Relaxed crystal structures

Y3P2Te (P-3m1), relaxed in r2SCAN:
{"group": "P-3m1", "cell": {"a": 4.098, "c": 10.275}, "sites": [["Y", "1a", 0, 0, 0], ["Y", "2d", "1/3", "2/3", 0.2986], ["P", "2d", "1/3", "2/3", 0.842], ["Te", "1b", 0, 0, 0.5]]}

Y3GePo2 (P-3m1), relaxed in r2SCAN:
{"group": "P-3m1", "cell": {"a": 4.339, "c": 11.005}, "sites": [["Y", "1a", 0, 0, 0], ["Y", "2d", "1/3", "2/3", 0.3672], ["Ge", "1b", 0, 0, 0.5], ["Po", "2d", "1/3", "2/3", 0.8261]]}

BaY2Se3 (P-3m1), relaxed in r2SCAN:
{"group": "P-3m1", "cell": {"a": 4.208, "c": 10.652}, "sites": [["Ba", "1a", 0, 0, 0], ["Y", "2d", "1/3", "2/3", 0.3506], ["Se", "1b", 0, 0, 0.5], ["Se", "2d", "1/3", "2/3", 0.7996]]}

CaY2Se3 (P-3m1), relaxed in r2SCAN:
{"group": "P-3m1", "cell": {"a": 4.117, "c": 10.045}, "sites": [["Y", "2d", "1/3", "2/3", 0.347], ["Ca", "1a", 0, 0, 0], ["Se", "1b", 0, 0, 0.5], ["Se", "2d", "1/3", "2/3", 0.8287]]}
